Relaxed structures: P63/mmc AuSn(10-10) on Pm-3m ZrRu(100)

3 cells of AuSn(10-10) on 7 of ZrRu(100), with [1-213] along [012]; the film is strained by +4.2% and −2.1% in the plane and −1.6% along its normal. The learned potential PET-MAD placed the film on the substrate, for up to three pairs of terminations. DFT then relaxed up to 6 Å on each side of the interface, with the rest of the substrate held and the rest of the film rigid, and the same atoms of each slab alone.

The interface (24 Au, 28 Ru, 24 Sn and 28 Zr atoms), relaxed in r2SCAN+rVV10:
104
Lattice="3.2541 6.5082 0 -9.7623 3.2541 0 0 0 40.32" pbc="T T F"
Zr 0 0.003 7.352
Zr -6.508 3.257 7.352
Zr -3.254 3.257 7.352
Zr 0 3.257 7.352
Zr -6.508 6.511 7.352
Zr -3.254 6.511 7.352
Zr 0 6.511 7.352
Ru -1.628 1.625 8.904
Ru -8.136 4.879 8.904
Ru -4.882 4.879 8.904
Ru -1.628 4.879 8.904
Ru 1.626 4.879 8.904
Ru -4.882 8.133 8.904
Ru -1.628 8.134 8.904
Zr -9.758 3.257 10.597
Zr -6.504 3.257 10.597
Zr -3.25 3.257 10.597
Zr 0.005 3.257 10.597
Zr -6.504 6.511 10.597
Zr -3.249 6.511 10.597
Zr 0.004 6.511 10.597
Ru -4.881 1.627 12.218
Ru -1.627 1.627 12.218
Ru -8.135 4.881 12.218
Ru -4.881 4.881 12.218
Ru -1.627 4.881 12.218
Ru 1.627 4.881 12.218
Ru -4.881 8.135 12.218
Zr -6.505 3.251 13.843
Zr -0.004 3.258 13.823
Zr -6.504 6.506 13.841
Zr 3.251 6.507 13.827
Zr -3.256 3.258 13.863
Zr -3.25 6.508 13.872
Zr -0.003 6.516 13.855
Ru -4.883 1.634 15.444
Ru -1.625 1.639 15.41
Ru -8.131 4.877 15.428
Ru -1.627 4.899 15.436
Ru 1.632 4.887 15.419
Ru -4.877 8.127 15.448
Ru -4.88 4.881 15.45
Zr 0.005 3.27 17.041
Zr -6.502 3.254 17.105
Zr -6.504 6.496 17.102
Zr -0.006 6.518 17.142
Zr -6.498 9.754 17.059
Zr -3.252 3.283 17.163
Zr -3.258 6.522 17.199
Ru -1.571 1.644 18.478
Ru -4.888 1.652 18.538
Ru -1.591 4.916 18.541
Ru 1.64 4.823 18.596
Ru -4.931 4.862 18.631
Ru -8.131 4.87 18.666
Ru -4.949 8.171 18.675
Sn -0.248 0.096 20.144
Sn -0.116 3.295 20.122
Sn -6.412 3.045 20.238
Sn -6.442 6.436 20.22
Au -3.046 3.223 20.405
Au -3.133 6.427 20.399
Au -0.009 6.88 20.413
Au -8.309 4.798 21.728
Au 1.595 4.874 21.716
Au -5.138 8.385 21.787
Sn -4.733 4.492 22.18
Sn -1.292 5.263 22.204
Sn -2.472 1.829 22.937
Sn -3.341 7.482 23.559
Sn -7.745 6.462 23.808
Au -0.07 1.282 24.356
Au -4.635 2.919 24.544
Au -5.788 8.441 24.625
Au -0.474 3.982 24.715
Au -5.277 5.644 24.729
Au -0.933 6.716 24.697
Sn -7.195 3.74 25.785
Sn -2.856 4.825 25.785
Sn 1.482 5.91 25.785
Sn -4.483 1.571 27.105
Sn -0.144 2.655 27.105
Sn -5.568 6.994 27.105
Au -2.042 0.756 28.293
Au -6.923 2.383 28.292
Au -2.585 3.468 28.292
Au 1.754 4.553 28.292
Au -7.465 5.095 28.293
Au -3.127 6.18 28.293
Sn -9.364 3.2 29.377
Sn -5.025 4.285 29.377
Sn -0.686 5.369 29.377
Sn -2.302 2.115 30.852
Sn -7.726 6.454 30.852
Sn -3.387 7.539 30.852
Au 0.159 1.311 31.888
Au -4.763 2.915 31.879
Au -0.425 3.999 31.879
Au -5.264 5.65 31.888
Au -0.925 6.734 31.888
Au -5.848 8.338 31.879
Sn -7.181 3.741 32.976
Sn -2.842 4.826 32.976
Sn 1.496 5.911 32.976

The strained slab of P63/mmc AuSn(10-10) alone (24 Au and 24 Sn atoms), relaxed in r2SCAN+rVV10:
48
Lattice="3.2541 6.5082 0 -9.7623 3.2541 0 0 0 26.88" pbc="T T F"
Sn -4.433 1.615 6.824
Sn -0.095 2.699 6.823
Sn -5.518 7.038 6.823
Au -2.051 0.787 8.018
Au -6.817 2.441 8.018
Au -2.478 3.526 8.019
Au 1.861 4.611 8.018
Au -7.474 5.126 8.019
Au -3.136 6.211 8.019
Sn -9.315 3.242 9.007
Sn -4.976 4.327 9.007
Sn -0.638 5.412 9.007
Sn -2.267 2.156 10.476
Sn -7.691 6.495 10.476
Sn -3.352 7.579 10.476
Au 0.172 1.332 11.613
Au -4.707 2.979 11.614
Au -0.368 4.064 11.614
Au -5.252 5.671 11.613
Au -0.913 6.756 11.613
Au -5.791 8.402 11.614
Sn -7.149 3.783 12.771
Sn -2.811 4.868 12.771
Sn 1.528 5.952 12.771
Sn -4.438 1.613 14.091
Sn -0.099 2.698 14.091
Sn -5.522 7.037 14.091
Au -1.996 0.799 15.279
Au -6.878 2.426 15.278
Au -2.539 3.51 15.278
Au 1.8 4.595 15.278
Au -7.42 5.138 15.279
Au -3.081 6.222 15.279
Sn -9.319 3.242 16.363
Sn -4.98 4.327 16.363
Sn -0.641 5.412 16.363
Sn -2.257 2.158 17.838
Sn -7.68 6.497 17.838
Sn -3.341 7.582 17.838
Au 0.205 1.353 18.874
Au -4.718 2.957 18.865
Au -0.379 4.042 18.865
Au -5.218 5.692 18.874
Au -0.88 6.777 18.874
Au -5.803 8.381 18.865
Sn -7.136 3.784 19.962
Sn -2.797 4.869 19.962
Sn 1.542 5.953 19.962

The interface (24 Au, 28 Ru, 24 Sn and 28 Zr atoms), relaxed in r2SCAN+rVV10:
104
Lattice="3.2541 6.5082 0 -9.7623 3.2541 0 0 0 40.32" pbc="T T F"
Ru -1.629 1.621 7.119
Ru -8.137 4.875 7.119
Ru -4.883 4.875 7.119
Ru -1.629 4.875 7.119
Ru 1.625 4.875 7.119
Ru -4.883 8.129 7.119
Ru -1.629 8.129 7.119
Zr -6.509 3.247 8.372
Zr -3.255 3.247 8.372
Zr -0.001 3.247 8.372
Zr -6.509 6.502 8.372
Zr -3.255 6.502 8.372
Zr -0.001 6.502 8.372
Zr -6.509 9.756 8.372
Ru -1.628 1.624 10.105
Ru -8.136 4.878 10.105
Ru -4.882 4.878 10.105
Ru -1.628 4.878 10.105
Ru 1.626 4.878 10.105
Ru -4.882 8.133 10.105
Ru -1.628 8.133 10.105
Zr 0 0 11.663
Zr -6.508 3.254 11.663
Zr -3.254 3.254 11.663
Zr 0 3.254 11.663
Zr -6.508 6.508 11.663
Zr -3.254 6.508 11.663
Zr 0 6.508 11.663
Ru -1.626 1.621 13.32
Ru -8.13 4.878 13.331
Ru -4.882 4.878 13.337
Ru -1.633 4.88 13.324
Ru 1.629 4.882 13.32
Ru -4.877 8.133 13.329
Ru -1.635 8.132 13.328
Zr -9.756 3.257 14.927
Zr -6.503 3.252 14.932
Zr -3.258 3.25 14.916
Zr 0.005 3.256 14.911
Zr -6.504 6.506 14.919
Zr -3.259 6.502 14.935
Zr -0.004 6.507 14.924
Ru -1.617 1.616 16.53
Ru 1.622 4.869 16.525
Ru -4.884 1.631 16.572
Ru -8.145 4.868 16.581
Ru -4.892 4.867 16.606
Ru -1.633 4.88 16.56
Ru -4.882 8.119 16.578
Zr -3.126 3.15 18.15
Zr -6.569 6.601 18.141
Zr -6.618 3.209 18.178
Zr -0.064 3.268 18.211
Zr -3.148 6.496 18.226
Zr 0.046 6.431 18.25
Zr 3.112 6.499 18.256
Au -4.829 4.806 19.757
Au -8.218 4.979 19.908
Sn -4.691 1.717 20.194
Au 1.356 4.755 20.338
Au -1.676 1.325 20.437
Sn -5.455 7.842 20.596
Sn -1.561 4.235 20.712
Au -6.718 3.158 21.415
Au -3.059 6.442 21.501
Sn -9.386 3.978 22.349
Sn -0.102 6.406 22.405
Sn -5.25 5.186 22.597
Sn -7.361 7.415 23.246
Sn -1.901 3.075 23.543
Sn -3.078 8.251 23.77
Au 0.513 2.206 24.808
Au -4.296 3.799 24.852
Au -0.009 4.882 24.863
Au -0.594 7.594 24.922
Au -5.54 9.228 24.863
Au -5.088 6.508 25.017
Sn -6.849 4.61 26.053
Sn -2.51 5.694 26.053
Sn 1.828 6.779 26.053
Sn -4.138 2.44 27.373
Sn 0.201 3.525 27.373
Sn -5.222 7.863 27.373
Au -1.696 1.626 28.561
Au -6.578 3.253 28.56
Au -2.239 4.337 28.56
Au 2.1 5.422 28.56
Au -7.12 5.964 28.561
Au -2.781 7.049 28.561
Sn -9.018 4.069 29.645
Sn -4.679 5.154 29.645
Sn -0.341 6.239 29.645
Sn -1.957 2.985 31.12
Sn -7.38 7.324 31.12
Sn -3.041 8.409 31.12
Au -4.418 3.784 32.147
Au -0.079 4.869 32.147
Au -5.502 9.207 32.147
Au 0.505 2.18 32.156
Au -4.918 6.519 32.156
Au -0.58 7.604 32.156
Sn -6.835 4.611 33.245
Sn -2.497 5.696 33.245
Sn 1.842 6.78 33.245
